Relaxed surfaces of Sc2Be3Si6O18 (P6/mcc)

Miller indices refer to the conventional cell with roughly a = 9.6 Å, c = 9.2 Å. A slab's termination, or an adsorbate's site, needn't be the most stable one. Unless it was free, the lattice is the bulk crystal's, which may come from another functional.

A (11-20) slab (18 Be, 108 O, 12 Sc and 36 Si atoms), relaxed in PBEsol with the first 64 atoms held:
174
Lattice="9.2087 0 0 0 16.5673 0 0 0 29.2477" pbc="T T F"
Be 2.302 0 12.233
Be 6.907 0 12.233
Sc 2.302 2.761 12.233
Sc 6.907 2.761 12.233
Sc 2.302 13.806 12.233
Sc 6.907 13.806 12.233
O 4.604 5.75 12.902
O 0 10.817 12.902
O 1.331 1.075 13.001
O 7.878 1.075 13.001
O 3.273 15.492 13.001
O 5.935 15.492 13.001
Si 0 5.185 13.075
Si 4.604 11.382 13.075
O 1.331 4.27 13.308
O 7.878 4.27 13.308
O 3.273 12.297 13.308
O 5.935 12.297 13.308
Si 0 0.819 13.911
Si 4.604 15.748 13.911
O 3.273 2.939 14.077
O 5.935 2.939 14.077
O 0 6.437 14.092
O 4.604 10.13 14.092
O 1.331 13.629 14.077
O 7.878 13.629 14.077
O 4.604 0.687 14.486
Si 4.604 6.005 14.494
Si 0 10.563 14.494
O 0 15.881 14.486
Be 2.302 4.142 14.624
Be 6.907 4.142 14.624
Be 2.302 12.425 14.624
Be 6.907 12.425 14.624
Si 4.604 2.279 14.753
O 4.604 7.597 14.761
O 0 8.97 14.761
Si 0 14.288 14.753
O 0 1.847 15.156
O 3.273 5.345 15.171
O 5.935 5.345 15.171
O 1.331 11.222 15.171
O 7.878 11.222 15.171
O 4.604 14.721 15.156
Si 0 7.464 15.337
Si 4.604 9.103 15.337
O 1.331 4.014 15.939
O 7.878 4.014 15.939
O 3.273 12.554 15.939
O 5.935 12.554 15.939
Si 0 3.098 16.172
O 1.331 7.208 16.246
O 7.878 7.208 16.246
O 3.273 9.359 16.246
O 5.935 9.359 16.246
Si 4.604 13.469 16.172
O 4.604 2.533 16.345
O 0 14.034 16.345
Sc 2.302 5.522 17.015
Sc 6.907 5.522 17.015
Be 2.302 8.284 17.015
Be 6.907 8.284 17.015
Sc 2.302 11.045 17.015
Sc 6.907 11.045 17.015
Sc 2.538 5.357 7.792
Sc 2.066 11.21 7.792
O 3.221 7.041 8.06
O 1.384 9.526 8.06
O 5.707 7.525 8.213
O 8.106 9.042 8.213
O 8.905 3.054 8.341
O 6.28 3.822 8.279
Be 6.907 8.284 8.251
O 7.533 12.745 8.279
O 4.908 13.513 8.341
Be 7.767 4.119 8.602
Be 6.046 12.448 8.602
O 3.63 4.108 8.778
O 0.974 12.46 8.778
O 8.084 5.585 9.061
Si 4.382 7.524 9.112
Si 0.223 9.043 9.112
O 5.729 10.983 9.061
Si 5.114 3.449 9.259
O 1.439 5.241 9.336
O 3.165 11.326 9.336
Si 8.699 13.118 9.259
O 4.71 1.89 9.371
O 9.103 14.677 9.371
Si 0.015 2.334 9.749
Si 4.589 14.233 9.749
O 0.003 0.688 9.81
O 0.523 7.596 9.756
O 4.081 8.971 9.756
O 4.601 15.879 9.81
Be 2.325 4.054 9.951
Si 0.103 6.035 9.962
Si 4.501 10.533 9.962
Be 2.279 12.513 9.951
O 1.518 2.772 10.298
O 3.086 13.795 10.298
O 4.498 6.496 10.37
O 0.106 10.072 10.37
Si 4.631 0.755 10.543
Si 9.182 15.812 10.543
O 8.15 2.945 10.792
O 5.663 13.622 10.792
O 5.455 4.049 10.851
O 8.358 12.519 10.851
O 3.016 4.461 11.3
O 1.588 12.107 11.3
Si 4.415 5.255 11.387
Si 0.189 11.313 11.387
O 3.312 1.046 11.473
O 5.95 1.039 11.46
O 1.293 15.521 11.473
O 7.863 15.528 11.46
O 0.014 5.764 11.552
O 4.59 10.804 11.552
O 9.194 2.52 17.696
O 4.619 14.047 17.696
O 3.259 7.245 17.787
O 5.897 7.238 17.775
O 1.346 9.323 17.787
O 7.916 9.33 17.775
Si 4.794 3.029 17.86
O 6.192 3.823 17.947
O 7.621 12.744 17.947
Si 9.019 13.538 17.86
O 3.754 4.235 18.397
O 0.851 12.332 18.397
O 1.059 5.338 18.456
O 3.545 11.229 18.456
Si 4.578 7.529 18.704
Si 0.027 9.039 18.704
O 4.711 1.788 18.877
O 9.102 14.779 18.877
O 7.691 5.512 18.95
O 6.122 11.056 18.95
Si 9.105 2.249 19.286
Be 6.884 4.23 19.297
Be 6.929 12.338 19.297
Si 4.708 14.318 19.286
O 9.206 7.596 19.438
O 4.607 8.972 19.438
O 8.686 0.688 19.491
Si 9.193 5.949 19.499
Si 4.62 10.618 19.499
O 5.128 15.88 19.491
O 7.769 3.042 19.912
O 4.498 6.393 19.877
O 0.106 10.174 19.877
O 6.044 13.525 19.912
Si 4.094 4.834 19.989
Si 0.51 11.733 19.989
Si 4.827 0.759 20.136
Si 8.986 15.808 20.136
O 1.125 2.699 20.187
O 3.48 13.868 20.187
O 5.579 4.176 20.47
O 8.234 12.391 20.47
Be 1.441 4.164 20.646
Be 3.163 12.403 20.646
O 0.304 5.229 20.907
O 4.3 11.338 20.907
Be 2.302 0 20.997
O 3.502 0.758 21.035
O 2.929 4.462 20.969
O 1.676 12.106 20.969
O 1.102 15.809 21.035
O 5.988 1.243 21.188
O 7.825 15.325 21.188
Sc 6.671 2.926 21.456
Sc 7.142 13.641 21.456

A (11-20) slab (30 Be, 180 O, 20 Sc and 60 Si atoms), relaxed in PBEsol with the first 64 atoms held:
290
Lattice="9.2087 0 0 0 16.5673 0 0 0 38.8129" pbc="T T F"
Sc 2.302 5.522 17.015
Sc 6.907 5.522 17.015
Be 2.302 8.284 17.015
Be 6.907 8.284 17.015
Sc 2.302 11.045 17.015
Sc 6.907 11.045 17.015
O 0 2.533 17.685
O 4.604 14.034 17.685
O 3.273 7.208 17.784
O 5.935 7.208 17.784
O 1.331 9.359 17.784
O 7.878 9.359 17.784
Si 4.604 3.098 17.858
Si 0 13.469 17.858
O 3.273 4.014 18.091
O 5.935 4.014 18.091
O 1.331 12.554 18.091
O 7.878 12.554 18.091
Si 4.604 7.464 18.693
Si 0 9.103 18.693
O 4.604 1.847 18.874
O 1.331 5.345 18.86
O 7.878 5.345 18.86
O 3.273 11.222 18.86
O 5.935 11.222 18.86
O 0 14.721 18.874
Si 0 2.279 19.277
O 0 7.597 19.269
O 4.604 8.97 19.269
Si 4.604 14.288 19.277
Be 2.302 4.142 19.406
Be 6.907 4.142 19.406
Be 2.302 12.425 19.406
Be 6.907 12.425 19.406
O 0 0.687 19.544
Si 0 6.005 19.536
Si 4.604 10.563 19.536
O 4.604 15.881 19.544
O 4.604 6.437 19.939
O 0 10.13 19.939
O 1.331 2.939 19.953
O 7.878 2.939 19.953
O 3.273 13.629 19.953
O 5.935 13.629 19.953
Si 4.604 0.819 20.12
Si 0 15.748 20.12
O 3.273 4.27 20.722
O 5.935 4.27 20.722
O 1.331 12.297 20.722
O 7.878 12.297 20.722
O 3.273 1.075 21.029
O 5.935 1.075 21.029
Si 4.604 5.185 20.955
Si 0 11.382 20.955
O 1.331 15.492 21.029
O 7.878 15.492 21.029
O 0 5.75 21.128
O 4.604 10.817 21.128
Be 2.302 0 21.798
Be 6.907 0 21.798
Sc 2.302 2.761 21.798
Sc 6.907 2.761 21.798
Sc 2.302 13.806 21.798
Sc 6.907 13.806 21.798
Sc 2.541 5.325 7.826
Sc 2.063 11.242 7.826
O 3.238 7.01 8.053
O 1.367 9.558 8.053
O 6.284 3.832 8.275
O 5.723 7.5 8.263
Be 6.907 8.284 8.289
O 8.09 9.067 8.263
O 7.529 12.735 8.275
O 8.9 3.061 8.371
O 4.913 13.506 8.371
Be 7.773 4.142 8.576
Be 6.04 12.425 8.576
O 3.634 4.085 8.824
O 0.97 12.483 8.824
O 8.122 5.604 9.017
O 5.691 10.964 9.017
Si 4.379 7.494 9.13
Si 0.225 9.073 9.13
Si 5.129 3.433 9.26
Si 8.684 13.135 9.26
O 4.761 1.865 9.373
O 1.472 5.252 9.392
O 3.133 11.316 9.392
O 9.052 14.703 9.373
O 0.024 0.691 9.817
Si 0.031 2.337 9.77
O 0.538 7.619 9.761
O 4.067 8.948 9.761
Si 4.573 14.23 9.77
O 4.58 15.876 9.817
Be 2.349 4.062 10.028
Si 0.117 6.056 9.952
Si 4.487 10.512 9.952
Be 2.255 12.505 10.028
O 1.529 2.777 10.314
O 3.075 13.79 10.314
O 4.463 6.456 10.383
O 0.141 10.111 10.383
Si 4.626 0.747 10.558
Si 9.187 15.82 10.558
O 5.473 4.016 10.841
O 8.34 12.551 10.841
O 8.188 2.91 10.858
O 5.625 13.657 10.858
O 3.034 4.429 11.399
Si 4.444 5.215 11.412
Si 0.16 11.352 11.412
O 1.57 12.138 11.399
O 5.929 1.001 11.51
O 3.292 1.053 11.465
O 9.2 5.768 11.534
O 4.613 10.799 11.534
O 1.312 15.514 11.465
O 7.884 15.566 11.51
Be 2.302 0 12.216
Sc 6.884 2.741 12.227
Sc 6.929 13.826 12.227
Be 6.907 0 12.324
Sc 2.214 2.696 12.288
Sc 2.39 13.871 12.288
O 4.815 5.704 12.891
O 8.998 10.863 12.891
O 1.288 1.037 12.998
Si 9.117 5.18 13.045
Si 4.696 11.387 13.045
O 3.316 15.531 12.998
O 7.811 1.088 13.129
O 6.002 15.479 13.129
O 1.164 4.172 13.343
O 7.701 4.399 13.261
O 6.112 12.168 13.261
O 3.441 12.395 13.343
Si 9.184 0.808 13.949
Si 4.629 15.76 13.949
O 3.211 2.928 14.096
O 5.874 2.973 14.087
O 0.005 6.431 14.069
O 4.599 10.136 14.069
O 1.394 13.639 14.096
O 7.939 13.594 14.087
O 4.588 0.699 14.514
Si 4.598 6.007 14.484
Si 0.007 10.56 14.484
O 0.017 15.869 14.514
Be 2.23 4.146 14.609
Be 6.843 4.164 14.621
Be 2.374 12.421 14.609
Be 6.97 12.403 14.621
O 4.591 7.606 14.708
O 0.013 8.961 14.708
Si 4.565 2.292 14.761
Si 0.04 14.276 14.761
O 3.217 5.375 15.075
O 1.387 11.193 15.075
O 0.055 1.839 15.186
O 5.877 5.345 15.239
O 7.936 11.223 15.239
O 4.549 14.728 15.186
Si 0.001 7.459 15.314
Si 4.603 9.108 15.314
O 7.867 4.01 15.908
O 5.946 12.557 15.908
O 1.317 4.04 15.961
O 3.288 12.527 15.961
Si 9.201 3.107 16.175
O 1.326 7.213 16.24
O 7.876 7.214 16.227
O 3.278 9.355 16.24
O 5.937 9.353 16.227
Si 4.612 13.461 16.175
O 4.573 2.539 16.352
O 0.031 14.028 16.352
O 4.635 5.745 22.461
O 9.178 10.823 22.461
O 1.333 1.07 22.586
O 7.882 1.071 22.573
Si 0.007 5.177 22.638
Si 4.597 11.39 22.638
O 3.272 15.498 22.586
O 5.931 15.496 22.573
O 7.892 4.244 22.852
O 1.341 4.273 22.904
O 3.263 12.294 22.904
O 5.921 12.324 22.852
Si 9.207 0.825 23.499
Si 4.606 15.743 23.499
O 3.331 2.939 23.574
O 9.154 6.444 23.627
O 4.659 10.123 23.627
O 1.273 13.628 23.574
O 5.991 2.909 23.738
O 7.822 13.658 23.738
O 4.617 0.678 24.105
Si 4.644 5.992 24.052
Si 9.169 10.575 24.052
O 9.196 15.89 24.105
Be 2.366 4.12 24.192
Be 6.978 4.137 24.204
Be 2.239 12.448 24.192
Be 6.835 12.43 24.204
Si 4.611 2.276 24.329
O 4.621 7.585 24.299
O 9.192 8.982 24.299
Si 9.202 14.291 24.329
O 9.204 1.852 24.744
O 3.335 5.311 24.726
O 5.998 5.355 24.717
O 7.815 11.212 24.717
O 1.27 11.257 24.726
O 4.609 14.715 24.744
Si 0.025 7.476 24.863
Si 4.579 9.091 24.863
O 8.045 4.112 25.47
O 5.768 12.456 25.47
O 1.507 3.885 25.552
O 3.097 12.683 25.552
O 1.397 7.195 25.684
O 3.207 9.372 25.684
Si 0.091 3.103 25.768
O 7.92 7.247 25.815
O 5.893 9.32 25.815
Si 4.513 13.464 25.768
O 4.394 2.579 25.922
O 0.21 13.988 25.922
Sc 6.995 5.587 26.525
Be 2.302 8.284 26.488
Sc 6.819 10.98 26.525
Sc 2.325 5.543 26.586
Be 6.907 8.284 26.597
Sc 2.28 11.024 26.586
O 0.009 2.515 27.279
O 5.916 7.231 27.348
O 3.279 7.282 27.303
O 1.325 9.285 27.303
O 7.897 9.337 27.348
O 4.596 14.052 27.279
Si 4.765 3.068 27.401
O 6.175 3.855 27.414
O 7.638 12.712 27.414
Si 9.048 13.499 27.401
O 3.735 4.267 27.971
O 1.02 5.373 27.955
O 3.584 11.194 27.955
O 0.869 12.3 27.971
Si 4.583 7.536 28.255
Si 0.022 9.031 28.255
O 4.745 1.827 28.43
O 9.068 14.74 28.43
O 7.679 5.507 28.499
O 6.134 11.061 28.499
Be 6.859 4.221 28.785
Be 6.954 12.346 28.785
Si 9.091 2.228 28.861
Si 4.722 14.339 28.861
Si 9.178 5.946 29.042
O 9.184 7.592 28.996
O 4.629 8.975 28.996
Si 4.635 10.621 29.042
O 8.671 0.664 29.052
O 5.142 15.903 29.052
O 7.737 3.032 29.421
O 4.448 6.419 29.44
O 0.157 10.148 29.44
O 6.076 13.535 29.421
Si 4.08 4.851 29.553
Si 0.525 11.716 29.553
Si 4.83 0.789 29.683
Si 8.983 15.778 29.683
O 1.087 2.68 29.796
O 3.517 13.887 29.796
O 5.574 4.199 29.989
O 8.239 12.368 29.989
Be 1.436 4.141 30.237
Be 3.168 12.426 30.237
O 0.309 5.222 30.442
O 4.296 11.345 30.442
Be 2.302 0 30.523
O 2.924 4.452 30.538
O 1.68 12.116 30.538
O 3.485 0.784 30.55
O 1.119 15.784 30.55
O 5.971 1.274 30.76
O 7.842 15.293 30.76
Sc 6.667 2.958 30.987
Sc 7.146 13.609 30.987

A (11-21) slab (18 Be, 108 O, 12 Sc and 36 Si atoms), relaxed in PBEsol:
174
Lattice="13.2775 0 0 2.9414 12.9476 0 0 0 27.4955" pbc="T T F"
O 3.069 9.447 6.904
O 4.601 4.669 7.469
Be 4.399 8.725 7.481
O 5.671 9.619 7.52
O 12.418 12.252 7.721
O 9.655 12.733 8.025
O 4.557 1.929 8.062
Si 2.553 10.209 8.156
O 11.176 5.568 8.347
O 3.135 11.683 8.385
Sc 7.883 12.912 8.44
O 2.398 0.575 8.477
O 11.142 2.144 8.516
Si 4.847 3.542 8.472
Sc 13.043 5.444 8.481
O 4.126 7.693 8.546
Si 11.236 12.776 8.563
Be 3.139 1.887 8.737
Be 9.658 2.397 8.66
Si 6.466 9.679 8.889
O 8.444 1.496 8.979
O 14.021 6.941 9.091
O 7.594 8.529 9.099
O 9.199 3.83 9.195
O 14.835 9.579 9.233
O 7.205 11.117 9.217
Si 4.044 12.823 9.171
O 13.385 1.086 9.529
O 3.271 3.265 9.537
Si 10.064 5.187 9.485
Si 12.299 2.247 9.572
O 6.087 3.626 9.585
O 13.055 3.756 9.587
O 9.077 6.435 9.725
Si 14.484 8.159 10.073
O 11.044 12.07 10.074
Si 7.853 7.376 10.209
O 5.322 9.483 10.167
Sc 4.451 7.231 10.297
Sc 7.767 2.781 10.417
O 6.471 6.525 10.351
O 4.808 0.29 10.529
O 4.51 12.084 10.519
Be 6.107 4.973 10.662
O 10.932 4.885 10.849
Be 7.644 11.614 10.757
O 4.5 5.124 10.929
Be 12.314 4.102 11.028
O 2.52 7.825 10.965
Si 3.552 3.825 11.086
O 13.226 8.426 11.055
O 11.834 2.414 11.184
Si 5.075 10.743 11.218
Si 10.547 11.384 11.405
O 8.953 11.01 11.466
O 8.292 8.11 11.619
O 7.281 4.43 11.707
Si 5.148 1.233 11.839
O 6.732 1.619 11.801
O 9.253 1.846 11.757
O 2.182 4.216 11.842
O 11.309 10.008 11.762
O 6.545 11.059 11.786
O 4.256 2.593 11.868
O 12.984 4.899 12.193
Si 12.104 8.69 12.188
O 11.033 7.448 12.341
O 4.008 10.309 12.309
Si 10.733 2.026 12.403
Be 8.054 1.07 12.581
O 4.377 7.388 12.559
Be 2.775 7.649 12.57
Be 9.396 7.582 12.691
O 10.857 12.401 12.658
Sc 11.011 5.445 12.843
Sc 7.839 9.799 12.807
Si 1.193 5.003 12.866
O 9.055 5.998 13.009
Si 7.672 5.121 13.139
O 1.593 6.563 13.087
O 4.753 0.443 13.195
O 11.262 0.712 13.195
O 10.836 3.356 13.329
O 6.484 6.114 13.6
O 12.828 8.904 13.642
Si 5.5 7.401 13.717
O 2.474 8.842 13.707
O 6.35 8.802 13.789
Si 3.324 10.243 13.778
O 9.273 8.74 13.854
O 15.618 11.53 13.896
O 8.325 1.341 14.166
O 7.898 3.984 14.3
O 1.13 4.253 14.301
O 7.231 11.081 14.409
Si 14.43 12.523 14.357
O 13.047 11.646 14.487
Si 7.631 12.641 14.629
Sc 14.263 7.845 14.689
Sc 11.091 12.199 14.653
O 11.245 5.242 14.838
Be 12.705 10.062 14.805
Be 11.106 3.627 14.915
Be 6.049 9.995 14.925
O 4.447 10.256 14.937
Si 8.427 2.67 15.093
O 4.816 7.335 15.187
O 11.068 10.196 15.154
Si 9.997 8.954 15.307
O 9.117 12.745 15.302
O 1.627 2.103 15.628
O 3.701 0.48 15.653
O 9.907 2.85 15.739
O 12.428 3.077 15.695
Si 14.012 3.463 15.657
O 2.279 6.585 15.71
O 10.793 7.636 15.733
O 11.879 0.266 15.789
O 13.81 9.534 15.877
O 13.148 6.634 16.03
Si 11.554 6.26 16.09
O 7.326 2.282 16.312
Si 3.749 6.9 16.278
Si 2.331 0.871 16.41
O 8.876 9.217 16.441
Be 6.847 0.594 16.468
O 6.304 9.819 16.53
O 4.324 12.519 16.567
O 11.17 12.759 16.646
Be 14.458 6.03 16.738
Be 15.995 12.671 16.833
O 1.075 4.406 16.967
O 4.314 5.559 16.976
Sc 11.393 1.916 17.078
O 15.63 11.119 17.145
Sc 4.373 10.413 17.198
O 3.502 8.161 17.329
Si 14.248 10.267 17.286
O 11.057 5.573 17.422
Si 7.617 9.485 17.423
O 13.025 11.208 17.77
O 6.106 0.94 17.909
O 13.073 1.071 17.91
Si 6.862 2.449 17.923
O 2.611 1.431 17.959
O 5.776 3.61 17.967
Si 12.038 12.457 18.011
O 9.962 0.866 18.301
Si 4.78 4.821 18.325
O 1.619 6.526 18.278
O 7.267 8.065 18.262
O 14.507 9.115 18.397
O 8.081 10.703 18.405
O 10.716 3.2 18.517
Si 2.358 7.965 18.606
Be 9.502 2.299 18.835
Be 2.744 2.809 18.759
Si 10.865 4.868 18.932
O 4.698 9.951 18.949
Si 1.036 1.154 19.024
O 8.018 2.552 18.98
O 3.485 4.121 19.019
Sc 9.059 12.2 19.015
Sc 14.218 4.731 19.055
O 5.689 5.961 19.11
O 10.925 12.076 19.148
Si 6.271 7.435 19.339
O 1.326 2.767 19.434
O 12.446 4.91 19.471
O 9.683 5.392 19.774
O 1.282 0.027 20.027
O 3.153 8.025 19.976
Be 4.426 8.919 20.014
O 5.755 8.197 20.591

A (11-21) slab (30 Be, 180 O, 20 Sc and 60 Si atoms), relaxed in PBEsol:
290
Lattice="13.2775 0 0 2.9414 12.9476 0 0 0 35.9841" pbc="T T F"
O 3.02 9.439 6.942
O 4.631 4.62 7.411
Be 4.347 8.707 7.516
O 5.624 9.602 7.519
O 12.5 12.156 7.916
O 4.576 1.894 8.049
O 9.736 12.707 8.055
Si 2.508 10.244 8.168
O 11.194 5.567 8.313
O 3.079 11.73 8.341
O 2.365 0.591 8.437
Si 4.868 3.514 8.439
Sc 7.954 12.893 8.432
O 11.179 2.182 8.477
Sc 13.061 5.462 8.483
O 4.085 7.664 8.574
Be 3.148 1.871 8.707
Be 9.696 2.417 8.665
Si 11.293 12.76 8.667
Si 6.466 9.671 8.86
O 8.504 1.498 8.992
O 7.602 8.525 9.039
O 14.019 6.969 9.097
Si 4.018 12.842 9.134
O 9.239 3.835 9.224
O 7.216 11.106 9.19
O 14.871 9.598 9.304
O 3.283 3.258 9.502
Si 10.095 5.206 9.468
O 13.381 1.1 9.564
Si 12.31 2.276 9.564
O 6.105 3.605 9.553
O 13.086 3.774 9.594
O 9.093 6.446 9.684
Si 14.496 8.161 10.103
Si 7.852 7.372 10.151
O 5.335 9.455 10.153
O 11.014 12.179 10.213
O 6.469 6.524 10.282
Sc 4.448 7.226 10.323
Sc 7.787 2.777 10.429
O 4.846 0.276 10.5
O 4.496 12.061 10.454
Be 6.118 4.972 10.599
Be 7.658 11.601 10.748
O 10.994 4.956 10.827
O 4.515 5.118 10.891
Be 12.351 4.133 11.033
O 2.501 7.764 11.016
Si 3.56 3.824 11.053
O 13.235 8.448 11.073
O 11.804 2.451 11.16
Si 5.065 10.737 11.167
O 8.945 10.985 11.499
Si 10.528 11.424 11.517
O 7.299 4.463 11.639
O 8.271 8.104 11.567
O 6.526 11.058 11.745
Si 5.158 1.235 11.809
O 6.732 1.649 11.812
O 9.222 1.888 11.84
O 4.247 2.58 11.828
O 2.209 4.238 11.836
O 11.357 10.073 11.817
O 13.028 4.921 12.212
Si 12.132 8.734 12.216
O 11.049 7.498 12.337
O 3.983 10.309 12.253
Si 10.731 2.076 12.406
O 4.358 7.344 12.622
Be 2.772 7.594 12.621
Be 9.403 7.601 12.631
Be 8.01 1.099 12.674
Sc 11.045 5.497 12.817
Sc 7.772 9.749 12.771
O 10.77 12.43 12.792
Si 1.23 4.967 12.913
O 9.085 6.021 12.935
O 4.768 0.425 13.142
Si 7.694 5.155 13.068
O 11.251 0.753 13.185
O 10.906 3.417 13.304
O 1.653 6.505 13.253
O 6.516 6.133 13.562
O 2.465 8.843 13.696
O 12.871 8.912 13.665
Si 3.259 10.262 13.694
Si 5.46 7.339 13.805
O 9.24 8.733 13.801
O 15.525 11.519 13.818
O 6.277 8.768 13.86
O 7.946 4.021 14.197
O 8.225 1.385 14.282
O 1.17 4.121 14.299
O 7.17 11.051 14.296
Si 14.369 12.536 14.32
O 12.972 11.721 14.527
Si 7.545 12.614 14.556
O 11.254 5.31 14.841
Sc 14.313 7.882 14.782
Be 12.667 10.115 14.778
Sc 10.962 12.311 14.827
Be 11.132 3.678 14.888
Be 6.009 10.039 14.861
O 4.378 10.321 14.874
O 11.056 10.234 15.049
Si 8.37 2.772 15.128
Si 9.971 9.034 15.23
O 4.799 7.094 15.27
O 8.971 12.684 15.34
O 3.441 0.391 15.41
O 9.917 2.898 15.641
O 11.863 0.267 15.744
O 12.408 3.105 15.733
Si 13.998 3.489 15.724
O 10.696 7.704 15.778
O 13.716 9.555 15.912
O 1.588 2.149 15.977
Si 11.542 6.361 16.055
O 13.126 6.727 16.064
O 2.313 6.947 16.148
O 8.851 9.475 16.298
O 7.394 2.722 16.416
Si 2.336 0.821 16.506
O 6.247 10.066 16.48
Si 3.882 7.072 16.596
O 4.195 12.56 16.691
Sc 11.196 1.866 16.936
O 14.286 4.537 16.943
Be 14.396 6.171 16.935
O 10.815 12.398 16.937
Be 9.205 12.665 16.948
Be 15.847 12.652 16.896
Sc 4.266 10.481 16.957
O 15.546 11.055 17.127
Si 7.697 10.107 17.222
Si 14.151 10.228 17.336
O 11.055 5.697 17.432
O 4.089 8.457 17.442
O 4.294 5.815 17.53
O 8.08 11.647 17.604
O 13.004 11.24 17.847
O 5.965 1.028 17.889
O 3.077 1.103 17.936
Si 6.723 2.476 17.863
O 12.638 0.843 18.048
O 9.75 0.918 18.095
O 5.652 3.653 18.137
Si 11.933 12.417 18.121
O 10.577 3.247 18.38
O 14.568 6.437 18.542
O 14.362 9.078 18.454
Si 4.505 4.665 18.648
O 7.601 9.196 18.552
Si 10.96 4.786 18.762
O 3.11 3.838 18.857
Sc 4.519 0.08 19.048
Be 9.451 2.228 19.036
O 7.841 2.495 19.047
Sc 1.112 4.412 19.027
Be 4.26 8.722 19.05
O 4.37 10.356 19.041
Be 2.809 2.242 19.088
O 1.184 2.334 19.293
Si 14.774 7.822 19.388
Si 13.379 1.125 19.478
O 12.409 4.828 19.504
O 11.262 12.171 19.568
O 9.805 5.419 19.686
O 3.065 7.946 19.836
O 5.53 8.166 19.92
Si 7.115 8.532 19.929
O 3.791 12.744 20.007
O 4.941 5.339 20.073
O 3.852 1.678 20.24
O 7.96 7.19 20.207
Si 4.658 11.405 20.26
O 6.249 11.789 20.252
O 8.739 11.995 20.343
O 12.273 1.555 20.574
O 9.685 2.209 20.644
O 13.857 7.799 20.714
Si 8.685 5.86 20.754
O 7.6 4.659 20.935
Si 10.287 12.121 20.856
O 14.278 4.572 21.11
Be 12.647 4.854 21.123
O 7.402 9.583 21.143
Be 7.524 11.216 21.096
Sc 7.694 2.582 21.157
Be 5.989 4.778 21.206
Sc 4.344 7.012 21.202
Si 11.111 2.279 21.428
O 5.684 3.173 21.457
O 7.49 0.56 21.702
Si 4.287 2.357 21.664
O 11.486 3.842 21.688
O 4.208 10.772 21.685
O 10.71 10.873 21.788
O 12.379 6.125 22.125
O 3.131 3.375 22.166
O 9.416 6.161 22.183
Si 13.196 7.555 22.179
Si 2.12 4.632 22.29
O 5.785 5.981 22.319
O 2.914 6.051 22.288
O 12.14 8.761 22.422
O 3.726 8.388 22.731
O 7.75 11.476 22.681
O 4.464 1.193 22.799
O 10.946 1.521 22.842
Si 10.962 9.738 22.916
O 9.571 8.872 23.049
Si 4.148 9.927 23.071
O 7.886 2.463 23.192
Sc 10.884 5.144 23.213
Sc 7.611 9.396 23.167
Be 7.704 0.847 23.311
Be 2.607 7.299 23.363
Be 9.254 7.293 23.353
O 14.299 7.549 23.362
O 7.607 7.395 23.647
Si 7.925 12.818 23.578
O 1.396 4.584 23.732
Si 6.524 6.159 23.769
O 5.628 9.972 23.772
O 6.492 0.058 24.144
O 3.169 10.655 24.148
O 8.983 0.297 24.172
Si 10.557 0.711 24.175
O 12.13 3.835 24.24
O 7.299 4.82 24.167
O 14.41 12.314 24.156
O 11.357 10.43 24.345
O 10.385 6.79 24.417
Si 8.128 3.469 24.467
O 9.711 3.908 24.486
Si 13.591 4.156 24.817
O 6.852 12.443 24.825
O 5.421 6.446 24.911
Si 15.096 11.069 24.932
O 2.877 7.13 24.968
Be 6.305 10.76 24.952
O 14.141 9.775 25.093
Be 10.998 3.292 25.237
O 7.663 9.937 25.157
Be 12.538 9.922 25.385
O 10.868 1.67 25.484
O 0.883 2.832 25.53
Sc 10.869 12.117 25.555
Sc 14.208 7.667 25.662
O 12.188 8.369 25.702
O 7.642 2.714 25.771
O 13.321 5.438 25.831
Si 10.804 7.521 25.833
Si 4.16 6.732 25.881
O 9.563 8.447 26.3
O 2.334 0.846 26.42
O 5.57 11.119 26.39
O 12.552 11.288 26.431
Si 6.346 12.617 26.42
Si 8.561 9.687 26.516
O 15.373 11.635 26.482
O 3.786 5.296 26.68
Si 1.36 2.051 26.85
O 11.441 3.787 26.795
O 9.418 11.058 26.76
O 11.054 6.368 26.945
O 4.637 7.925 26.888
O 7.21 0.447 26.992
Si 12.191 5.222 27.124
Be 12.567 0.075 27.277
Si 7.363 2.134 27.317
Be 8.96 12.476 27.319
O 14.571 7.229 27.41
O 13.35 1.354 27.548
Sc 5.595 9.432 27.501
Si 13.788 11.379 27.545
O 7.477 12.711 27.507
Sc 10.702 2 27.552
O 2.299 3.163 27.643
O 7.462 9.326 27.672
Si 2.871 4.649 27.816
O 11.139 0.052 27.935
O 8.92 2.186 27.929
O 6.156 2.737 28.069
O 13.032 5.291 28.465
Be 14.309 6.186 28.468
O 14.025 10.273 28.573
O 2.359 5.454 29.042
